Relaxed structures from a DFT study of the reaction Si-F + HCl → Si-Cl + HF of one molecule with one Si-F bond in fluorosilicate glass (SiOF) with 7% F (modelled as Si36F8O68)

They can include metastable forms, forms that only their symmetry keeps from distorting, and reference structures, such as a clean host or a free molecule. Many lattices were held, and may come from another functional. Learned potentials proposed many of the starting structures, and made any amorphous part.

A cell of the film with the gas or its products, at a minimum along the reaction's path (1 Cl, 8 F, 1 H, 68 O and 36 Si atoms), relaxed in r2SCAN+rVV10:
114
Lattice="11.9523 0.2526 0.0195 0.2552 12.1574 0.1109 0.0205 0.1107 12.0461" pbc="T T T"
O 8.85 10.171 0.131
Si 3.606 1.266 0.151
Cl 1.361 5.401 0.36
F 4.447 6.963 0.383
O 1.043 8.912 0.62
O 9.398 1.016 0.946
O 7.913 6.294 0.906
Si 7.424 10.069 0.898
O 10.545 8.329 1.086
O 3.824 10.464 1.057
O 3.472 0.81 1.707
O 7.42 8.7 1.743
Si 11.903 8.887 1.794
O 7.211 11.278 1.95
Si 7.588 7.174 2.22
Si 3.393 11.448 2.284
Si 9.766 1.095 2.511
O 11.487 10.297 2.483
O 11.325 0.744 2.739
O 1.84 11.273 2.659
O 6.188 6.716 2.897
O 0.612 7.664 2.876
O 9.454 2.568 3.09
F 3.592 4.392 3.112
Si 0.331 11.247 3.201
O 8.757 7.04 3.324
Si 7.675 11.529 3.474
O 9.142 12.187 3.471
O 4.233 11.079 3.603
F 6.389 0.373 4.016
O 4.411 8.484 3.953
Si 5.45 7.264 4.227
O 11.083 6.296 4.309
O 7.699 10.16 4.326
Si 0.224 7.22 4.377
O 9.066 4.707 4.516
Si 9.485 6.247 4.52
Si 9.086 3.111 4.56
Si 4.032 4.556 4.616
Si 4.228 9.914 4.709
O 12.179 11.257 4.817
O 4.655 6.022 4.866
O 7.61 2.632 5.003
O 5.097 3.406 4.963
O 1.501 6.675 5.194
O 6.588 7.887 5.219
O 11.527 8.719 5.185
O 10.137 2.536 5.639
O 2.745 4.407 5.577
Si 6.904 9.448 5.553
O 2.871 9.916 5.568
O 5.466 10.175 5.721
Si 6.418 3.27 5.862
O 9.144 6.918 5.949
Si 11.672 10.163 5.892
F 6.855 4.729 6.333
Si 1.846 5.535 6.284
O 10.228 10.56 6.495
O 11.973 1.195 6.896
O 0.523 4.864 6.902
O 7.757 9.621 6.89
Si 10.595 2.026 7.091
O 0.791 9.817 7.091
Si 2.372 10.184 7.079
O 6.147 2.407 7.183
F 2.25 2.168 7.465
F 2.647 6.224 7.461
Si 9.252 6.98 7.55
O 2.523 11.753 7.464
Si 9.201 9.89 7.556
Si 1.382 0.876 7.744
O 9.466 1.123 7.799
O 10.893 3.307 8.043
O 9.764 8.442 8.02
Si 11.451 4.807 8.119
O 10.254 5.863 8.113
O 3.238 9.29 8.102
F 7.819 6.735 8.166
Si 6.554 2.315 8.734
O 9.003 10.892 8.798
Si 8.688 0.319 8.978
O 7.142 0.827 9.021
O 7.748 3.37 9.122
O 0.958 0.881 9.284
F 0.269 4.689 9.482
O 5.267 2.71 9.638
Si 3.263 8.936 9.679
O 4.021 7.532 9.925
O 1.707 8.903 10.14
O 9.383 0.562 10.408
O 4.026 10.106 10.492
Si 8.121 3.889 10.625
O 8.553 5.433 10.597
O 4.693 5.099 10.728
O 6.485 7.074 10.839
Si 0.882 0.66 10.873
O 11.127 9.648 10.883
Si 5.232 3.6 11.007
Si 4.919 6.682 10.958
O 9.009 7.943 11.043
O 9.355 3.064 11.228
Si 0.756 9.646 11.205
H 0.853 5.114 11.307
O 1.081 11.227 11.258
O 4.537 0.266 11.419
Si 7.982 6.732 11.357
Si 9.918 1.587 11.53
O 11.524 1.627 11.489
O 6.775 3.696 11.533
O 2.149 1.365 11.553
Si 9.894 9.08 11.78
Si 4.728 10.813 11.751
O 6.222 10.216 11.895
O 4.298 2.834 12.072

A cell of the film with the gas or its products, at a minimum along the reaction's path (1 Cl, 8 F, 1 H, 68 O and 36 Si atoms), relaxed in r2SCAN+rVV10:
114
Lattice="11.9523 0.2526 0.0195 0.2552 12.1574 0.1109 0.0205 0.1107 12.0461" pbc="T T T"
Si 3.622 1.283 0.11
O 8.89 10.177 0.118
F 4.439 6.959 0.341
O 1.075 8.81 0.605
O 9.417 1.057 0.944
Cl 11.579 4.961 0.937
O 7.939 6.301 0.894
Si 7.459 10.081 0.876
O 3.865 10.479 1.02
O 10.556 8.32 1.083
O 3.473 0.825 1.665
O 7.437 8.71 1.716
Si 11.928 8.843 1.788
O 7.247 11.289 1.928
Si 7.621 7.189 2.205
Si 3.426 11.458 2.248
O 11.539 10.273 2.449
Si 9.808 1.104 2.504
O 1.879 11.258 2.635
O 11.365 0.728 2.697
O 6.226 6.723 2.888
O 0.618 7.622 2.882
O 9.52 2.563 3.123
F 3.536 4.398 3.16
Si 0.368 11.231 3.167
O 8.796 7.078 3.308
Si 7.711 11.537 3.453
O 9.182 12.185 3.452
O 4.274 11.096 3.566
O 4.447 8.499 3.92
F 6.428 0.386 3.992
Si 5.479 7.276 4.211
O 11.094 6.274 4.335
O 7.726 10.168 4.303
Si 0.237 7.198 4.391
O 9.033 4.73 4.466
Si 9.489 6.259 4.507
Si 9.108 3.137 4.567
Si 4.043 4.574 4.641
Si 4.259 9.93 4.672
O 0.25 10.998 4.764
O 5.121 3.422 4.943
O 4.677 6.041 4.853
O 7.636 2.63 4.994
O 1.51 6.661 5.219
O 6.61 7.903 5.209
O 11.545 8.713 5.179
Si 6.928 9.465 5.533
O 2.899 9.923 5.526
O 10.153 2.642 5.692
O 2.8 4.433 5.663
O 5.49 10.194 5.693
Si 6.439 3.271 5.845
O 9.14 6.926 5.936
Si 11.696 10.165 5.868
F 6.877 4.726 6.329
Si 1.896 5.572 6.347
O 10.254 10.571 6.47
O 0.065 1.017 6.858
O 7.778 9.647 6.871
O 0.606 4.908 7.033
Si 2.402 10.209 7.035
Si 10.637 2.085 7.119
O 0.822 9.835 7.062
O 6.16 2.402 7.161
O 2.553 11.785 7.388
F 2.718 6.324 7.471
Si 9.258 6.994 7.536
Si 9.226 9.908 7.533
F 2.277 2.179 7.634
Si 1.399 0.869 7.758
O 9.52 1.153 7.812
O 9.781 8.457 7.997
O 10.952 3.334 8.108
O 10.258 5.875 8.094
O 3.268 9.33 8.071
Si 11.475 4.848 8.196
F 7.826 6.76 8.159
Si 6.574 2.322 8.71
O 9.039 10.912 8.775
Si 8.726 0.335 8.971
O 7.179 0.843 9.005
O 7.759 3.391 9.092
O 0.922 0.711 9.277
O 5.284 2.714 9.61
F 0.194 4.762 9.606
Si 3.304 8.975 9.646
O 4.063 7.57 9.891
O 1.753 8.947 10.126
O 9.403 0.557 10.413
O 4.074 10.146 10.451
Si 8.135 3.899 10.597
O 8.576 5.44 10.579
O 4.71 5.117 10.682
O 6.513 7.084 10.831
Si 0.891 0.619 10.88
Si 4.946 6.7 10.922
O 11.168 9.639 10.883
Si 5.245 3.615 10.97
O 9.037 7.949 11.027
O 9.371 3.067 11.186
Si 0.794 9.627 11.224
Si 8.012 6.738 11.347
O 4.582 0.294 11.397
O 1.099 11.209 11.379
O 2.176 1.364 11.483
Si 9.939 1.598 11.52
O 11.547 1.633 11.472
O 6.787 3.709 11.503
H 11.711 4.863 11.721
Si 4.773 10.84 11.719
Si 9.925 9.077 11.772
O 6.266 10.24 11.863
O 4.295 2.861 12.033

A cell of the film with the gas or its products, at a minimum along the reaction's path (1 Cl, 8 F, 1 H, 68 O and 36 Si atoms), relaxed in r2SCAN+rVV10:
114
Lattice="11.9523 0.2526 0.0195 0.2552 12.1574 0.1109 0.0205 0.1107 12.0461" pbc="T T T"
O 4.242 2.759 0.047
O 8.844 10.162 0.149
Si 3.589 1.296 0.189
F 4.438 7.007 0.385
O 1.044 8.94 0.634
O 7.872 6.293 0.906
Si 7.413 10.083 0.908
O 9.43 1.066 1
O 10.559 8.349 1.113
O 3.823 10.499 1.083
O 7.372 8.704 1.738
O 3.513 0.841 1.752
Si 11.913 8.92 1.821
O 7.229 11.291 1.965
Si 7.55 7.179 2.217
Si 3.408 11.483 2.317
O 11.506 10.33 2.509
Si 9.781 1.129 2.568
O 1.853 11.315 2.697
O 11.338 0.776 2.797
O 6.166 6.718 2.921
O 0.611 7.68 2.9
O 9.476 2.593 3.174
Si 0.346 11.276 3.243
F 3.401 4.415 3.321
O 8.743 7.05 3.294
Si 7.68 11.551 3.491
O 9.147 12.208 3.502
O 4.242 11.099 3.634
F 6.39 0.398 4.019
O 4.406 8.502 3.964
O 11.052 6.318 4.318
Si 5.441 7.284 4.252
O 7.694 10.185 4.347
Si 0.199 7.236 4.4
Si 9.452 6.284 4.515
Si 9.061 3.15 4.627
O 9.029 4.745 4.559
Si 4.223 9.927 4.73
Si 3.976 4.606 4.777
O 4.651 6.061 4.927
O 12.183 11.271 4.856
O 7.57 2.668 5.014
O 5.044 3.438 5.051
O 6.584 7.917 5.229
O 11.494 8.743 5.187
O 1.451 6.681 5.25
Si 6.898 9.475 5.573
O 2.861 9.914 5.58
O 5.456 10.19 5.748
O 10.084 2.608 5.753
O 2.772 4.518 5.845
Si 6.388 3.277 5.91
O 9.085 7.014 5.908
Si 11.662 10.171 5.92
F 6.835 4.726 6.407
Si 1.798 5.644 6.44
O 10.226 10.572 6.539
O 7.747 9.657 6.912
O 11.906 1.179 6.98
O 0.486 4.967 7.081
O 0.785 9.786 7.11
Si 2.359 10.186 7.09
Si 10.562 2.057 7.186
O 6.15 2.376 7.21
F 2.211 2.157 7.289
Si 9.139 7.012 7.511
O 2.483 11.754 7.46
F 2.521 6.454 7.59
Si 9.191 9.901 7.59
Si 1.375 0.899 7.737
O 9.424 1.159 7.886
O 10.045 5.791 8.015
O 9.723 8.431 8.037
F 7.688 6.827 8.106
O 3.243 9.322 8.12
O 10.924 3.32 8.152
Si 11.332 4.87 8.214
Si 6.536 2.295 8.766
O 9.003 10.893 8.842
Si 8.651 0.316 9.041
O 7.099 0.8 9.066
O 7.742 3.341 9.149
O 1.074 0.963 9.306
O 5.257 2.713 9.658
F 2.679 3.545 9.654
Si 3.26 8.961 9.693
H 1.943 4.077 9.909
O 4.023 7.559 9.931
Cl 12.045 5.282 10.089
O 1.705 8.906 10.158
O 9.318 0.564 10.483
O 4.009 10.129 10.521
Si 8.086 3.888 10.647
O 8.501 5.439 10.585
O 4.713 5.142 10.758
O 6.487 7.142 10.843
Si 0.887 0.689 10.876
O 11.124 9.649 10.897
Si 5.194 3.618 11.011
Si 4.931 6.724 10.966
O 9.033 7.928 11.07
Si 0.751 9.665 11.21
O 1.056 11.249 11.222
O 9.329 3.088 11.268
O 4.505 0.303 11.429
O 11.501 1.649 11.44
Si 7.97 6.743 11.362
O 6.741 3.696 11.55
Si 9.9 1.611 11.56
O 2.1 1.355 11.678
Si 9.898 9.08 11.802
Si 4.715 10.851 11.769
O 6.216 10.268 11.902

A cell of the film after the reaction, with the volatile product taken out (1 Cl, 7 F, 68 O and 36 Si atoms), relaxed in r2SCAN+rVV10:
112
Lattice="11.9523 0.2526 0.0195 0.2552 12.1574 0.1109 0.0205 0.1107 12.0461" pbc="T T T"
Si 3.556 1.288 0.113
O 8.871 10.185 0.182
F 4.337 6.938 0.364
O 1.036 8.792 0.632
O 7.891 6.322 0.946
Si 7.429 10.104 0.92
O 9.358 1.076 1.001
O 3.843 10.484 1.05
O 10.524 8.289 1.105
O 3.386 0.833 1.667
O 7.375 8.731 1.755
Si 11.888 8.831 1.815
O 7.222 11.312 1.974
Si 7.566 7.214 2.254
Si 3.38 11.464 2.268
O 11.493 10.26 2.475
Si 9.776 1.113 2.555
O 11.332 0.717 2.715
O 1.839 11.23 2.661
O 6.176 6.747 2.945
O 0.573 7.606 2.909
O 9.525 2.576 3.183
Si 0.327 11.218 3.19
F 3.43 4.443 3.275
O 8.745 7.118 3.354
Si 7.679 11.555 3.501
O 9.149 12.206 3.513
O 4.236 11.131 3.588
F 6.39 0.4 4.037
O 4.406 8.534 3.966
Si 5.432 7.309 4.268
O 7.695 10.184 4.348
O 11.036 6.285 4.373
Si 0.194 7.193 4.422
O 8.966 4.757 4.473
Si 9.432 6.282 4.548
Si 9.068 3.168 4.608
Si 3.993 4.614 4.738
Si 4.224 9.974 4.705
O 12.154 11.25 4.807
O 4.633 6.081 4.924
O 7.591 2.649 5.004
O 5.081 3.459 4.993
O 1.47 6.641 5.232
O 11.52 8.715 5.214
O 6.563 7.936 5.264
Si 6.888 9.497 5.581
O 2.864 9.976 5.56
O 5.456 10.239 5.725
O 10.089 2.713 5.768
O 2.79 4.466 5.804
Si 6.408 3.288 5.877
Si 11.659 10.169 5.9
O 9.085 6.936 5.981
F 6.86 4.736 6.372
Si 1.819 5.595 6.413
O 10.217 10.569 6.504
O 11.974 1.324 6.901
O 7.734 9.683 6.922
O 0.505 4.917 7.037
O 0.787 9.853 7.092
Si 2.362 10.244 7.07
Si 10.592 2.13 7.179
O 6.14 2.409 7.188
O 2.498 11.82 7.434
F 2.564 6.399 7.554
Si 9.202 7.002 7.583
Si 9.19 9.92 7.578
Si 1.324 0.883 7.819
F 2.206 2.195 7.782
O 9.489 1.173 7.861
O 9.731 8.464 8.04
O 10.185 5.872 8.143
O 3.234 9.363 8.1
O 10.912 3.356 8.194
F 7.764 6.785 8.201
Si 11.435 4.878 8.274
Si 6.539 2.325 8.741
O 9.024 10.927 8.82
Si 8.69 0.351 9.013
O 7.138 0.843 9.031
O 7.722 3.389 9.141
O 0.787 0.654 9.312
O 5.241 2.716 9.63
Si 3.265 8.994 9.672
O 4.006 7.577 9.912
Cl 0.4 4.899 10.029
O 1.715 8.985 10.153
O 9.343 0.583 10.465
O 4.054 10.146 10.484
Si 8.079 3.91 10.647
O 8.499 5.457 10.627
O 4.657 5.121 10.688
Si 0.813 0.615 10.919
Si 4.875 6.703 10.949
O 6.44 7.103 10.895
O 11.125 9.633 10.918
Si 5.187 3.62 10.988
O 8.968 7.966 11.068
O 9.312 3.091 11.262
Si 0.749 9.632 11.263
O 4.535 0.306 11.418
Si 7.943 6.755 11.395
O 2.123 1.367 11.46
O 11.489 1.641 11.538
O 6.722 3.715 11.54
O 1.038 11.213 11.459
Si 9.88 1.619 11.576
Si 4.747 10.853 11.746
Si 9.883 9.075 11.809
O 6.249 10.279 11.892
O 4.225 2.869 12.042

A cell of the film after the reaction, with the volatile product taken out (1 Cl, 7 F, 68 O and 36 Si atoms), relaxed in r2SCAN+rVV10:
112
Lattice="11.9523 0.2526 0.0195 0.2552 12.1574 0.1109 0.0205 0.1107 12.0461" pbc="T T T"
Si 3.561 1.291 0.131
O 8.859 10.19 0.175
F 4.349 6.95 0.374
O 1.031 8.813 0.636
O 7.897 6.324 0.946
Si 7.421 10.105 0.921
O 9.354 1.069 0.998
O 10.519 8.305 1.107
O 3.831 10.485 1.056
O 3.404 0.833 1.686
O 7.381 8.732 1.759
Si 11.883 8.847 1.818
O 7.212 11.312 1.975
Si 7.569 7.214 2.255
Si 3.378 11.465 2.278
O 11.488 10.275 2.48
Si 9.764 1.114 2.554
O 11.322 0.73 2.726
O 1.833 11.248 2.666
O 6.174 6.748 2.938
O 0.57 7.621 2.909
O 9.499 2.579 3.172
F 3.477 4.425 3.226
Si 0.321 11.232 3.198
O 8.743 7.112 3.359
Si 7.67 11.554 3.503
O 9.14 12.204 3.513
O 4.231 11.119 3.597
F 6.383 0.398 4.042
O 4.398 8.523 3.971
Si 5.43 7.301 4.263
O 7.686 10.181 4.348
O 11.039 6.291 4.371
Si 0.193 7.204 4.422
O 8.976 4.754 4.489
Si 9.066 3.163 4.609
Si 9.436 6.282 4.553
Si 3.998 4.598 4.704
Si 4.217 9.961 4.713
O 12.152 11.258 4.814
O 4.632 6.066 4.909
O 7.593 2.648 5.023
O 5.081 3.446 4.988
O 1.472 6.657 5.232
O 11.515 8.723 5.215
O 6.561 7.926 5.261
Si 6.884 9.487 5.582
O 2.857 9.968 5.567
O 10.102 2.687 5.748
O 2.768 4.448 5.736
O 5.449 10.224 5.732
Si 6.402 3.289 5.883
Si 11.654 10.175 5.904
O 9.094 6.938 5.986
F 6.845 4.742 6.37
Si 1.828 5.581 6.384
O 10.211 10.575 6.506
O 11.971 1.305 6.909
O 7.732 9.672 6.92
O 0.515 4.912 7.019
O 0.78 9.856 7.099
Si 2.357 10.238 7.078
Si 10.592 2.121 7.17
O 6.127 2.417 7.197
O 2.5 11.812 7.445
F 2.609 6.35 7.526
Si 9.215 7.003 7.588
Si 9.185 9.921 7.578
F 2.215 2.198 7.727
Si 1.334 0.888 7.813
O 9.48 1.176 7.856
O 9.734 8.469 8.045
O 10.21 5.883 8.146
O 3.227 9.352 8.106
O 10.91 3.358 8.171
F 7.78 6.774 8.209
Si 11.45 4.873 8.259
Si 6.533 2.331 8.748
O 9.012 10.93 8.818
Si 8.684 0.354 9.01
O 7.133 0.849 9.034
O 7.719 3.394 9.145
O 0.819 0.704 9.318
O 5.239 2.721 9.643
Si 3.259 8.988 9.679
O 4.007 7.575 9.92
Cl 0.429 4.87 10.011
O 1.708 8.971 10.157
O 9.345 0.584 10.459
O 4.042 10.146 10.49
O 8.507 5.457 10.63
Si 8.082 3.911 10.65
O 4.658 5.123 10.707
Si 0.823 0.628 10.923
O 6.445 7.103 10.894
O 11.121 9.645 10.918
Si 5.191 3.623 11.002
Si 4.88 6.705 10.959
O 8.971 7.969 11.067
O 9.314 3.089 11.262
Si 0.747 9.639 11.26
O 4.527 0.305 11.425
Si 7.949 6.757 11.396
O 1.048 11.219 11.433
O 2.12 1.377 11.496
O 11.488 1.636 11.542
O 6.727 3.718 11.547
Si 9.88 1.615 11.575
Si 9.879 9.084 11.808
Si 4.735 10.852 11.753
O 6.236 10.272 11.899
O 4.235 2.869 12.06

A cell of the film with the gas or its products, at a minimum along the reaction's path (1 Cl, 8 F, 1 H, 68 O and 36 Si atoms), relaxed in r2SCAN+rVV10:
114
Lattice="11.7977 -0.0413 0.3888 -0.0411 11.6705 -0.2597 0.3926 -0.262 12.277" pbc="T T T"
Si 2.633 4.075 0.311
O 3.987 5.005 0.339
Si 7.28 6.899 0.265
O 0.232 0.39 0.36
Si 5.749 9.402 0.425
O 3.073 2.54 0.614
O 6.293 7.978 0.927
O 4.242 9.554 0.931
O 9.725 4.173 0.973
Si 2.721 9.085 1.04
O 6.667 10.567 1.046
Si 6.489 0.488 1.237
O 9.577 1.015 1.222
O 1.848 10.416 1.281
O 4.911 0.785 1.396
O 1.56 4.551 1.41
O 8.17 6.277 1.44
Si 0.412 11.106 1.375
Si 3.954 1.989 1.844
O 11.041 9.941 1.876
Si 8.681 4.867 1.996
O 7.351 3.938 2.132
F 10.633 7.419 2.051
O 2.519 8.007 2.22
O 4.868 3.189 2.422
O 7.324 1.138 2.467
Si 8.927 1.127 2.679
F 0.367 0.331 2.94
Si 10.783 8.734 2.92
O 2.954 1.561 3.039
Si 1.214 4.617 2.997
Si 6.069 3.984 3.103
F 5.637 5.496 3.284
F 9.295 11.529 3.263
O 1.048 6.153 3.414
O 9.441 2.372 3.524
O 9.358 4.978 3.464
Si 1.59 7.664 3.486
O 0.283 8.629 3.486
O 11.658 3.765 3.713
O 9.48 8.905 3.836
O 2.389 3.956 3.895
Si 10.109 3.701 4.141
Cl 3.275 10.769 4.06
Si 2.696 2.437 4.382
O 6.383 3.367 4.564
O 2.416 7.863 4.85
H 3.757 10.007 4.974
O 1.44 1.875 5.194
O 7.828 10.483 5.168
O 6.164 0.857 5.34
O 4.011 2.432 5.322
Si 8.905 9.293 5.286
Si 5.599 2.358 5.549
O 9.896 3.664 5.734
F 8.175 8.021 5.877
Si 6.616 11.231 5.896
O 0.33 11.368 5.911
F 5.443 10.172 5.971
O 10.055 9.71 6.327
Si 2.101 8.164 6.396
Si 0.77 1.229 6.498
O 0.616 8.775 6.542
O 3.188 9.23 6.939
F 5.874 2.803 7.041
Si 11.474 10.038 7.018
Si 9.939 2.944 7.181
O 2.239 6.788 7.214
O 11.278 2.056 7.308
O 8.675 1.958 7.42
O 6.998 -0.032 7.665
O 1.807 1.287 7.722
O 9.883 4.088 8.31
Si 3.788 9.811 8.323
O 3.738 11.419 8.306
Si 7.982 0.944 8.481
O 2.648 4.553 8.514
Si 1.774 5.914 8.479
O 5.309 9.312 8.58
O 11.28 10.395 8.584
O 12.01 5.554 8.723
Si 2.795 0.968 8.933
O 9.094 0.038 9.209
O 9.643 6.547 9.233
O 3.664 2.264 9.304
Si 10.54 5.2 9.27
O 7.199 7.607 9.335
O 2.872 9.234 9.544
O 7.127 1.709 9.614
Si 10.028 10.6 9.586
Si 3.418 3.805 9.718
O 9.297 9.168 9.734
Si 5.857 8.385 9.788
O 2.057 6.726 9.852
Si 8.722 7.676 9.925
O 4.845 4.516 10.058
F 1.916 0.547 10.184
O 4.615 7.416 10.244
Si 3.045 7.865 10.409
O 10.682 4.578 10.763
O 10.545 11.17 10.998
O 2.478 3.863 11.062
O 6.222 9.291 11.086
Si 7.364 2.094 11.162
O 8.761 2.887 11.244
Si 5.566 4.517 11.521
O 8.677 7.357 11.509
O 11.229 2.092 11.664
O 6.177 3.028 11.715
Si 10.22 3.369 11.726
O 6.77 5.565 11.716
O 2.652 8.111 11.941
O 7.398 0.769 12.082
Si 11.069 0.61 12.319

A cell of the film with the gas or its products, at a minimum along the reaction's path (1 Cl, 8 F, 1 H, 68 O and 36 Si atoms), relaxed in r2SCAN+rVV10:
114
Lattice="11.7977 -0.0413 0.3888 -0.0411 11.6705 -0.2597 0.3926 -0.262 12.277" pbc="T T T"
O 0.207 0.355 0.292
Si 7.215 6.934 0.253
Si 2.581 4.064 0.355
O 3.953 4.964 0.378
Si 5.697 9.441 0.395
O 2.967 2.529 0.737
O 9.702 4.218 0.902
O 6.226 8.014 0.908
O 4.211 9.624 0.963
O 6.666 10.595 0.965
Si 2.687 9.156 1.059
Si 6.5 0.519 1.151
O 9.574 0.939 1.235
O 4.918 0.812 1.27
O 1.499 4.592 1.426
O 8.144 6.331 1.409
O 1.826 10.482 1.384
Si 0.384 11.174 1.38
Si 3.968 1.955 1.865
Si 8.668 4.913 1.933
O 11.015 10.019 1.945
F 10.571 7.493 1.984
O 7.34 3.982 2.059
O 2.482 8.05 2.211
O 7.303 1.172 2.402
O 4.889 3.166 2.407
Si 8.897 1.149 2.668
F 0.323 0.502 2.868
Si 10.735 8.76 2.916
Si 6.056 4.051 3.027
Si 1.228 4.611 3.03
O 3.136 1.412 3.146
F 5.58 5.558 3.108
O 9.439 2.434 3.43
O 9.357 5.03 3.396
O 1.171 6.14 3.511
Si 1.586 7.691 3.498
O 0.219 8.571 3.478
F 9.245 -0.067 3.617
O 2.413 3.848 3.825
O 11.648 3.823 3.793
O 9.417 8.925 3.818
Si 10.072 3.751 4.107
Si 2.793 2.382 4.407
O 6.404 3.542 4.52
O 2.406 8.051 4.831
O 7.611 10.365 5.132
O 1.568 1.801 5.24
O 6.323 1.026 5.256
Si 8.807 9.299 5.257
O 4.095 2.5 5.361
Si 5.696 2.496 5.523
O 9.761 3.7 5.682
F 5.136 10.534 5.783
Si 6.507 11.317 5.806
F 8.182 7.964 5.864
O 0.248 11.4 5.86
O 9.93 9.8 6.291
H 6.469 6.842 6.366
Si 2.037 8.299 6.375
Si 0.744 1.237 6.488
O 0.503 8.814 6.467
Cl 5.3 6.37 6.617
F 6.008 2.924 7.011
O 3.029 9.412 6.975
Si 11.373 10.08 6.969
Si 9.894 2.967 7.117
O 11.275 2.142 7.169
O 2.172 6.914 7.192
O 8.681 1.931 7.385
O 6.929 -0.009 7.586
O 1.66 1.249 7.804
O 9.854 4.101 8.255
Si 3.722 9.936 8.327
Si 7.921 0.944 8.424
Si 1.679 6.066 8.467
O 5.234 9.376 8.531
O 11.197 10.433 8.538
O 3.776 -0.126 8.605
O 2.558 4.714 8.572
O 11.924 5.676 8.665
Si 2.749 1.06 8.956
O 8.984 0.016 9.193
O 3.586 2.404 9.202
Si 10.484 5.223 9.22
O 9.514 6.518 9.212
O 7.102 7.643 9.295
O 7.079 1.744 9.545
O 2.832 9.391 9.584
Si 9.949 10.597 9.551
Si 3.341 3.909 9.726
Si 5.756 8.425 9.736
O 9.243 9.153 9.677
O 1.905 6.912 9.833
Si 8.625 7.682 9.888
O 4.771 4.598 10.08
O 4.499 7.477 10.192
F 1.963 0.688 10.28
Si 2.954 7.993 10.401
O 10.694 4.566 10.692
O 10.476 11.156 10.965
Si 7.333 2.132 11.089
O 2.439 3.86 11.099
O 6.119 9.312 11.052
O 8.713 2.958 11.168
Si 5.511 4.527 11.528
O 8.584 7.395 11.475
O 11.148 2.07 11.643
O 6.125 3.033 11.656
Si 10.185 3.384 11.665
O 6.708 5.577 11.736
O 2.6 8.227 11.946
O 7.431 0.807 12.008
Si 11.022 0.581 12.29

A cell of the film with the gas or its products, at a minimum along the reaction's path (1 Cl, 8 F, 1 H, 68 O and 36 Si atoms), relaxed in r2SCAN+rVV10:
114
Lattice="11.7977 -0.0413 0.3888 -0.0411 11.6705 -0.2597 0.3926 -0.262 12.277" pbc="T T T"
O 0.216 0.274 0.248
Si 7.272 6.855 0.297
Si 2.628 3.983 0.366
O 4.001 4.883 0.391
Si 5.776 9.369 0.475
O 3.017 2.445 0.737
O 9.688 4.127 0.956
O 6.298 7.938 0.971
O 4.283 9.553 1.015
Si 2.753 9.099 1.065
O 6.724 10.527 1.065
Si 6.539 0.448 1.218
O 9.625 1.081 1.178
O 1.901 10.447 1.306
Si 0.437 11.092 1.328
O 4.957 0.731 1.364
O 1.548 4.518 1.435
O 8.184 6.254 1.463
Si 3.981 1.881 1.903
O 11.128 9.88 1.894
Si 8.683 4.837 2.005
F 10.634 7.381 2.097
O 7.34 3.935 2.172
O 2.529 8.026 2.24
O 7.376 1.126 2.43
O 4.894 3.097 2.445
Si 8.979 1.137 2.636
F 0.361 0.415 2.817
Si 1.27 4.564 3.04
F 5.506 5.56 3.002
Si 10.824 8.699 2.951
Si 6.002 4.058 3.056
F 9.376 11.501 3.137
O 3.099 1.359 3.156
O 9.481 2.355 3.526
O 9.387 4.957 3.456
O 1.219 6.097 3.504
Si 1.651 7.643 3.53
O 0.296 8.539 3.541
O 2.452 3.804 3.844
O 11.686 3.782 3.802
O 9.514 8.946 3.843
Si 10.123 3.69 4.163
Si 2.734 2.31 4.425
O 6.236 3.668 4.607
O 2.509 7.949 4.856
H 3.489 10.724 4.941
F 2.582 10.986 4.873
Cl 5.375 10.009 5.112
O 6.379 1.127 5.215
O 1.428 1.836 5.21
O 8.133 10.772 5.229
Si 8.938 9.369 5.282
O 4.025 2.367 5.412
Si 5.62 2.521 5.559
O 9.837 3.653 5.744
F 7.933 8.238 5.741
Si 6.736 11.417 5.687
O 11.896 11.357 6.269
Si 2.183 8.199 6.411
O 10.081 9.463 6.398
Si 0.705 1.2 6.491
O 0.73 8.861 6.573
O 3.306 9.175 7.02
Si 11.457 10.009 7.035
F 5.91 2.923 7.058
Si 9.905 2.938 7.193
O 2.223 6.782 7.181
O 11.278 2.11 7.321
O 8.659 1.925 7.425
O 6.821 0.04 7.529
O 1.736 1.163 7.721
O 9.846 4.086 8.319
O 3.769 11.445 8.289
Si 7.892 0.886 8.412
Si 3.844 9.845 8.377
Si 1.757 5.958 8.481
O 2.64 4.61 8.583
O 5.375 9.373 8.632
O 11.25 10.37 8.599
O 12 5.554 8.723
Si 2.779 0.957 8.907
O 8.951 -0.137 9.058
O 3.617 2.286 9.224
O 9.635 6.535 9.231
Si 10.531 5.191 9.268
O 7.194 7.58 9.351
Si 9.96 10.572 9.548
O 7.099 1.636 9.597
O 2.924 9.315 9.614
Si 3.402 3.797 9.744
O 2.012 6.826 9.828
Si 5.867 8.376 9.808
O 9.298 9.129 9.799
Si 8.713 7.641 9.949
O 4.841 4.472 10.102
F 1.955 0.548 10.198
O 4.601 7.409 10.199
Si 3.051 7.905 10.415
O 10.669 4.578 10.764
O 10.433 11.268 10.916
Si 7.39 2.029 11.134
O 2.492 3.777 11.109
O 6.218 9.239 11.135
O 8.799 2.805 11.184
O 8.659 7.298 11.525
O 11.296 2.112 11.641
Si 5.572 4.443 11.557
O 6.216 2.965 11.715
Si 10.229 3.344 11.705
O 6.753 5.514 11.769
O 2.703 8.121 11.963
O 7.439 0.701 12.051
Si 11.081 0.618 12.256
